Relaxed surfaces of SrCa4P3O12F (P63)

Miller indices refer to the conventional cell with roughly a = 9.5 Å, c = 7.0 Å. A slab's termination, or an adsorbate's site, needn't be the most stable one. Unless it was free, the lattice is the bulk crystal's, which may come from another functional.

A (0001) slab (16 Ca, 4 F, 48 O, 12 P and 4 Sr atoms), relaxed in r2SCAN with the first 34 atoms held:
84
Lattice="9.4017 0 0 -4.7008 8.1421 0 0 0 29.3737" pbc="T T F"
O 4.464 0.92 12.821
O 6.373 3.406 12.821
O 3.266 3.816 12.821
Ca -1.097 2.016 12.939
Ca 3.503 6.184 12.939
Ca -2.406 8.084 12.939
P 5.841 0.227 12.954
P 1.977 2.971 12.954
P 6.285 4.945 12.954
F 0 0 13.086
O 0.733 3.87 13.051
O -1.716 5.572 13.051
O 0.983 6.842 13.051
O 6.544 0.778 14.209
O 2.103 2.085 14.209
O 5.455 5.278 14.209
Sr 4.701 2.714 14.687
Ca 0 5.428 14.687
O -0.82 2.644 15.231
O 2.821 6.111 15.231
O -2.002 7.53 15.231
O 1.435 4.326 16.314
O -1.672 4.737 16.314
O 0.237 7.222 16.314
Ca 7.107 0.058 16.432
Ca 1.198 1.958 16.432
P -1.584 3.197 16.448
P 2.724 5.171 16.448
Ca 5.798 6.126 16.432
P -1.14 7.916 16.448
O 3.718 1.3 16.545
O 6.417 2.57 16.545
O 3.968 4.272 16.545
F 0 0 16.58
Ca 0 5.428 8.001
O -0.62 2.911 8.203
O 2.49 6.15 8.203
O -1.87 7.223 8.203
O 3.502 1.274 9.396
O 6.548 2.396 9.396
P -1.535 3.168 9.415
O 1.492 4.275 9.442
O 4.053 4.473 9.396
O -1.745 4.713 9.442
P 2.725 5.229 9.415
O 0.253 7.297 9.442
P -1.19 7.888 9.415
F 0 0 9.468
Ca 7.108 0.039 9.57
Ca 1.181 1.966 9.57
Ca 5.813 6.136 9.57
O -0.738 2.798 10.696
O 2.647 6.104 10.696
O -1.909 7.382 10.696
Ca 4.701 2.714 10.941
Sr 0 5.428 11.264
O 6.716 0.61 11.746
O 1.871 2.021 11.746
O 5.516 5.511 11.746
O -0.742 2.861 17.692
O 2.595 6.069 17.692
O -1.852 7.355 17.692
Ca 4.701 2.714 18.17
Sr 0 5.428 18.426
O 6.72 0.691 18.699
O 1.939 1.977 18.699
O 5.443 5.474 18.699
O 4.495 0.865 19.818
Ca -1.092 2.022 19.808
O 6.405 3.461 19.818
O 3.202 3.817 19.818
Ca 3.496 6.186 19.808
Ca -2.404 8.077 19.808
F 0 0 20.021
P 5.931 0.28 19.971
P 1.977 2.866 19.971
P 6.194 4.997 19.971
O 0.661 3.62 20.117
O -1.896 5.76 20.117
O 1.236 6.904 20.117
O 6.57 1.001 21.178
O 2.283 1.952 21.178
O 5.25 5.189 21.178
Sr 4.701 2.714 21.563

A (11-20) slab (24 Ca, 6 F, 72 O, 18 P and 6 Sr atoms), relaxed in r2SCAN with the first 50 atoms held:
126
Lattice="6.987 0 0 0 16.2842 0 0 0 29.5025" pbc="T T F"
O 1.608 7.222 12.164
F 1.874 0 12.401
F 5.367 0 12.401
Sr 3.474 5.428 12.401
Ca 6.968 5.428 12.401
Ca 3.474 10.856 12.401
Sr 6.968 10.856 12.401
O 5.102 9.062 12.638
O 1.839 12.414 13.134
O 0.525 2.644 13.22
O 2.997 2.864 13.155
O 1.839 9.442 13.384
Ca 5.22 2.016 13.498
P 1.742 7.916 13.541
Ca 5.22 14.326 13.598
O 5.102 11.959 13.836
P 1.742 3.197 13.985
O 1.608 4.737 14.073
O 5.332 5.572 14.117
O 2.997 7.364 14.244
O 0.525 14.253 14.281
O 0.525 7.53 14.402
P 1.742 13.313 14.378
O 2.997 14.199 14.504
Ca 1.726 0.058 14.695
Ca 5.22 8.084 14.807
O 6.49 10.227 14.999
O 4.019 0.612 15.1
P 5.235 11.113 15.125
O 4.019 10.174 15.222
O 6.49 0.778 15.258
O 1.839 2.57 15.386
O 5.102 3.406 15.429
P 5.235 4.945 15.517
O 1.608 12.468 15.667
Ca 1.726 10.1 15.904
P 5.235 0.227 15.962
Ca 1.726 6.126 16.005
O 5.332 14.984 16.119
O 6.49 5.278 16.347
O 4.019 5.498 16.282
O 5.332 12.012 16.369
O 1.608 15.364 16.864
Ca 3.474 2.714 17.102
Sr 6.968 2.714 17.102
F 1.874 8.142 17.102
F 5.367 8.142 17.102
Sr 3.474 13.57 17.102
Ca 6.968 13.57 17.102
O 5.102 0.92 17.339
O 1.917 15.411 7.353
F 5.319 8.036 7.909
O 3.945 0.494 8.016
Sr 3.312 13.54 7.959
Ca 3.382 2.732 8.116
P 2.491 0.042 8.409
O 1.943 4.368 8.352
O 3.159 11.068 8.463
O 0.672 10.521 8.559
O 1.697 1.308 8.743
Ca 5.362 10.044 8.854
O 5.206 3.852 9.097
Ca 5.261 6.215 9.093
P 1.83 11.222 9.266
O 0.556 6.213 9.464
O 1.623 12.739 9.47
O 5.226 13.876 9.453
P 1.752 5.237 9.574
O 2.727 15.504 9.727
O 3.009 6.13 9.81
Ca 1.736 8.229 10.064
Ca 4.946 16.255 10.138
O 6.342 1.924 10.41
O 3.905 2.192 10.397
P 5.247 2.993 10.381
O 4.06 8.725 10.402
O 6.526 8.904 10.619
O 1.96 10.575 10.683
O 5.194 11.603 10.682
P 5.243 13.145 10.802
O 1.553 4.393 10.877
Ca 1.616 1.983 11.119
P 5.253 8.358 11.286
Ca 1.76 14.179 11.334
O 5.357 6.831 11.449
O 5.343 3.893 11.629
O 6.494 13.533 11.622
O 4.017 13.589 11.64
O 1.849 4.249 17.874
O 0.523 10.837 17.862
O 3.001 10.894 17.881
O 1.863 1.311 18.053
Ca 5.254 10.247 18.168
P 1.76 16.068 18.217
Ca 5.109 6.159 18.384
O 5.047 3.749 18.625
P 1.75 11.281 18.7
O 1.7 12.823 18.82
O 5.453 13.852 18.82
O 3.033 15.522 18.884
P 1.753 5.149 19.121
O 0.411 5.95 19.106
O 2.849 6.218 19.093
O 0.567 15.702 19.101
Ca 1.452 8.171 19.365
Ca 5.23 16.197 19.439
O 6.503 2.013 19.693
O 6.22 8.923 19.776
P 5.245 2.905 19.929
O 4.05 1.929 20.038
O 1.732 10.55 20.049
O 5.117 11.687 20.032
P 5.323 13.205 20.236
Ca 1.767 1.927 20.409
O 1.713 4.291 20.406
Ca 1.868 14.382 20.648
O 5.191 6.834 20.76
O 4.165 13.905 20.944
O 6.652 13.358 21.04
P 5.985 8.1 21.094
O 5.436 3.774 21.15
Ca 6.876 5.41 21.387
O 0.452 7.648 21.486
Sr 6.805 10.886 21.544
F 1.826 0.106 21.594
O 5.411 9.015 22.149

A (0001) slab (16 Ca, 4 F, 48 O, 12 P and 4 Sr atoms), relaxed in r2SCAN with the first 34 atoms held:
84
Lattice="9.4017 0 0 -4.7008 8.1421 0 0 0 28.8294" pbc="T T F"
O 4.464 0.92 12.276
O 6.373 3.406 12.276
O 3.266 3.816 12.276
P 5.841 0.227 12.41
Ca -1.097 2.016 12.394
P 1.977 2.971 12.41
P 6.285 4.945 12.41
Ca 3.503 6.184 12.394
Ca -2.406 8.084 12.394
F 0 0 12.542
O 0.733 3.87 12.507
O -1.716 5.572 12.507
O 0.983 6.842 12.507
O 6.544 0.778 13.665
O 2.103 2.085 13.665
O 5.455 5.278 13.665
Sr 4.701 2.714 14.142
Ca 0 5.428 14.142
O -0.82 2.644 14.687
O 2.821 6.111 14.687
O -2.002 7.53 14.687
O 1.435 4.326 15.77
O -1.672 4.737 15.77
O 0.237 7.222 15.77
Ca 7.107 0.058 15.888
Ca 1.198 1.958 15.888
P -1.584 3.197 15.903
P 2.724 5.171 15.903
Ca 5.798 6.126 15.888
P -1.14 7.916 15.903
F 0 0 16.035
O 3.718 1.3 16
O 6.417 2.57 16
O 3.968 4.272 16
O -0.82 2.463 7.831
O 2.978 6.201 7.831
O -2.158 7.621 7.831
O 1.664 4.207 8.837
O -1.89 4.597 8.837
O 0.225 7.48 8.837
Ca 7.136 0.029 8.943
Ca 1.158 1.948 8.943
Ca 5.808 6.165 8.943
P -1.638 3.091 8.957
P 2.843 5.178 8.957
P -1.205 8.015 8.957
O 3.466 1.398 9.091
O 6.458 2.302 9.091
O 4.179 4.442 9.091
F 0 0 9.338
O -0.767 2.909 10.252
O 2.565 6.023 10.252
O -1.798 7.352 10.252
Ca 4.701 2.714 10.43
Sr 0 5.428 10.395
O 6.763 0.588 11.254
O 1.829 1.991 11.254
O 5.511 5.562 11.254
O -0.765 2.892 17.193
O 2.578 6.034 17.193
O -1.814 7.358 17.193
Ca 4.701 2.714 17.549
Sr 0 5.428 17.593
O 6.756 0.506 18.28
O 1.761 2.039 18.28
O 5.586 5.598 18.28
Ca -1.085 1.971 19.22
Ca 3.537 6.218 19.22
Ca -2.452 8.096 19.22
O 4.476 0.852 19.303
O 6.426 3.45 19.303
O 3.201 3.84 19.303
P 5.887 0.249 19.524
P 1.973 2.919 19.524
P 6.242 4.973 19.524
F 0 0 19.563
O 0.678 3.762 19.761
O -1.781 5.674 19.761
O 1.104 6.848 19.761
O 6.525 0.971 20.717
O 2.279 2.006 20.717
O 5.298 5.166 20.717
Sr 4.701 2.714 21.113
Ca 0 5.428 21.141

A (10-12) slab (32 Ca, 8 F, 96 O, 24 P and 8 Sr atoms), relaxed in r2SCAN with the first 82 atoms held:
168
Lattice="9.4017 0 0 0 17.7198 0 0 0 30.1848" pbc="T T F"
Ca 8.305 5.288 12.02
O 7.4 11.26 11.953
Ca 5.898 14.095 12.043
Sr 4.701 0.253 12.281
O 4.464 4.235 12.344
Ca 0 9.113 12.281
O 8.419 13.535 12.406
O 2.821 9.955 12.513
P 5.841 3.65 12.74
O 0.82 0.533 12.754
Ca 2.294 3.382 12.838
Ca 2.406 12.349 12.792
P 8.262 12.093 12.918
O 3.946 15.428 12.853
F 0 3.494 12.951
F 4.701 12.354 12.951
O 0.237 11.403 13.069
O 2.103 5.853 13.16
O 5.684 2.285 13.431
Sr 4.701 6.619 13.351
Ca 0 15.479 13.351
Ca 8.204 1.636 13.587
Ca 5.798 10.443 13.61
O 6.544 4.652 13.676
O 2.985 1.118 13.932
O 8.582 6.769 13.88
O 7.729 9.119 14.049
P 2.724 9.572 14
P 1.584 0.503 14.09
O 6.581 15.067 14.121
O 1.435 8.742 14.211
O 7.558 12.081 14.29
O 3.968 8.783 14.444
O 7.967 17.134 14.412
O 1.672 16.756 14.574
O 5.434 17.274 14.603
O 2.002 13.762 14.681
P 7.817 7.757 14.779
O 2.598 10.88 14.805
P 6.678 16.409 14.868
O 0.754 1.305 15.112
O 6.417 7.219 15.115
O 2.699 3.777 15.163
Ca 3.604 15.526 15.231
Ca 1.198 6.612 15.253
Ca 4.701 1.631 15.492
Sr 0 10.491 15.492
O 3.718 6.052 15.616
O 9.164 14.472 15.554
O 7.522 2.473 15.723
Ca 7.107 4.867 16.003
O 5.52 10.77 15.964
Ca 6.995 13.62 16.048
P 1.14 13.887 15.95
P 3.561 4.611 16.129
O 8.647 7.946 16.064
F 0 4.871 16.161
F 4.701 13.731 16.161
O 4.938 3.921 16.28
O 6.804 16.09 16.371
Ca 4.701 7.997 16.562
O 0.983 12.523 16.641
Sr 0 16.856 16.562
Ca 1.097 2.96 16.82
Ca 3.503 11.874 16.798
O 1.844 14.889 16.886
O 7.686 11.356 17.142
O 3.881 17.007 17.09
P 7.425 2.089 17.211
O 3.029 1.637 17.26
O 1.88 7.584 17.331
P 6.285 10.741 17.3
O 6.136 1.259 17.422
O 2.857 4.599 17.5
O 3.266 9.651 17.623
O 8.669 1.301 17.655
O 6.373 9.274 17.785
O 0.733 9.791 17.813
O 6.702 6.28 17.891
P 3.116 0.275 17.989
O 7.299 3.398 18.015
P 1.977 8.927 18.079
O 7.845 14.141 7.935
O 6.138 12.138 8.001
O 5.3 14.443 8.236
P 6.559 13.553 8.453
O 2.385 10.86 8.596
O 2.727 1.278 8.774
O 9.29 11.521 9.142
Ca 3.947 12.504 9.07
Ca 4.984 16.4 9.201
O 4.39 3.236 9.312
O 7.354 17.409 9.345
O 5.296 7.889 9.628
P 1.27 11.066 9.635
P 3.745 1.901 9.705
Ca 7.12 10.835 9.671
Ca 6.991 1.994 9.779
O 4.959 0.912 9.863
F 9.14 2.083 9.934
O 6.765 13.362 10.023
Sr 9.241 13.914 9.97
Ca 4.363 5.306 10.181
F 4.881 10.906 10.256
Ca 1.232 0.571 10.409
Ca 3.473 9.166 10.419
O 1.141 9.766 10.439
O 1.81 12.256 10.519
O 7.54 8.638 10.64
O 3.876 14.27 10.679
O 2.994 16.593 10.812
P 7.471 17.021 10.818
O 2.014 4.82 10.915
P 6.21 7.922 10.863
O 3.077 1.934 11.129
O 8.777 16.274 11.127
O 3.115 7.01 11.213
O 6.218 16.167 11.165
O 6.382 6.42 11.303
O 0.558 6.858 11.438
O 6.743 3.5 11.499
P 3.084 15.244 11.571
O 7.335 0.585 11.684
P 1.893 6.16 11.652
O 1.7 14.7 11.935
O 5.444 8.627 12.028
O 5.473 11.544 18.343
Ca 5.846 16.788 18.315
Ca 8.242 8.101 18.355
O 1.728 17.423 18.385
O 7.349 14.258 18.469
Ca 0.027 11.922 18.648
O 4.447 6.965 18.824
Sr 4.543 3.073 18.852
O 2.727 12.767 18.877
O 0.597 3.141 19.147
Ca 2.316 6.059 19.128
Ca 2.459 15.079 19.051
O 3.985 0.461 19.243
P 5.852 6.406 19.191
O 8.245 16.527 19.164
F 0.086 6.446 19.254
F 4.702 15.065 19.358
O 0.225 14.403 19.528
P 8.196 15.015 19.516
O 2.13 8.614 19.616
Ca 0.203 0.826 19.668
Ca 8.201 4.697 19.659
O 5.784 5.027 19.86
Sr 4.854 9.427 19.851
Ca 5.832 13.161 19.96
O 6.559 7.444 20.065
O 8.52 9.69 20.175
O 2.672 4.01 20.307
O 7.844 12.06 20.436
P 2.718 12.451 20.392
P 1.29 3.377 20.571
O 1.452 11.561 20.638
O 3.99 11.74 20.815
O 7.585 14.782 20.91
O 2.455 13.767 21.148
O 1.337 1.978 21.187
P 7.806 10.67 21.164
O 0.352 4.353 21.28
Ca 0.973 9.511 21.325
O 6.398 10.295 21.494
Sr 0.034 13.317 21.833
O 8.773 10.813 22.373

A (10-11) slab (16 Ca, 4 F, 48 O, 12 P and 4 Sr atoms), relaxed in r2SCAN with the first 38 atoms held:
84
Lattice="9.4017 0 0 4.7008 10.729 0 0 0 26.9448" pbc="T T F"
P 7.425 1.155 11.487
O 4.464 6.296 11.503
O 3.029 0.738 11.669
O 11.504 8.084 11.798
Sr 4.701 8.872 11.751
O 6.136 0.426 11.937
O 7.299 2.644 11.863
O 8.669 0.536 12.146
P 5.841 5.856 12.056
Ca 11.696 5.63 12.23
O 8.582 9.174 12.21
F 9.402 5.77 12.304
Sr 4.701 2.478 12.635
O 6.544 7.092 12.649
P 7.817 10.386 12.773
O 10.221 2.886 13.002
O 5.684 4.761 13.124
O 6.417 9.973 13.255
Ca 8.204 4.188 13.467
Ca 10.599 9.435 13.568
O 3.946 0.221 13.942
O 2.985 3.797 13.951
O 13.12 9.009 14.082
P 1.584 3.258 14.286
O 12.101 6.703 14.33
Ca 9.402 0.418 14.402
Ca 7.107 7.993 14.805
O 7.967 2.315 14.919
O 10.156 4.328 15.021
P 3.561 7.787 15.002
F 9.402 8.045 14.955
O 5.434 2.505 15.059
O 1.672 2.003 15.187
O 6.581 0.255 15.26
Ca 4.701 4.753 15.286
O 7.522 5.626 15.255
O 4.938 7.174 15.353
P 6.678 1.76 15.571
O 5.424 9.081 7.727
Ca 13.191 10.427 8.469
O 7.75 9.718 8.698
O 2.765 2.371 8.915
O 4.473 4.368 8.856
P 6.325 9.32 8.952
Ca 4.376 6.56 9.2
P 3.782 3.224 9.637
F 9.121 3.264 9.574
O 12.561 8.623 9.588
Ca 6.96 3.452 9.716
O 6.265 8.011 9.821
O 10.02 8.516 9.799
O 5.573 10.432 9.793
O 7.484 1.05 9.934
O 11.487 6.435 9.939
Ca 4.54 0.002 10.041
O 4.988 2.306 10.066
P 11.338 7.922 10.27
Ca 1.241 2.04 10.696
O 6.737 5.371 10.893
O 3.121 3.715 10.965
Ca 8.257 7.285 10.952
Ca 10.478 6.314 16.076
O 6.449 9.815 16.185
Ca 3.432 0.9 16.336
O 12.217 8.182 16.312
O 9.052 0.33 16.666
P 7.469 5.7 16.794
O 3.068 5.47 17.006
O 6.88 1.925 17.109
Sr 9.546 2.781 17.133
O 6.209 4.887 17.249
O 7.225 7.161 17.172
O 3.727 3.095 17.29
Ca 11.788 10.182 17.333
P 5.595 10.389 17.348
O 8.752 5.15 17.397
F 5.017 0.128 17.809
O 1.697 0.792 17.982
Sr 4.882 7.006 17.964
P 3.066 4.306 18.055
O 4.982 9.366 18.31
Ca 5.58 3.103 18.47
O 11.09 3.998 18.54
O 4.09 4.704 19.149
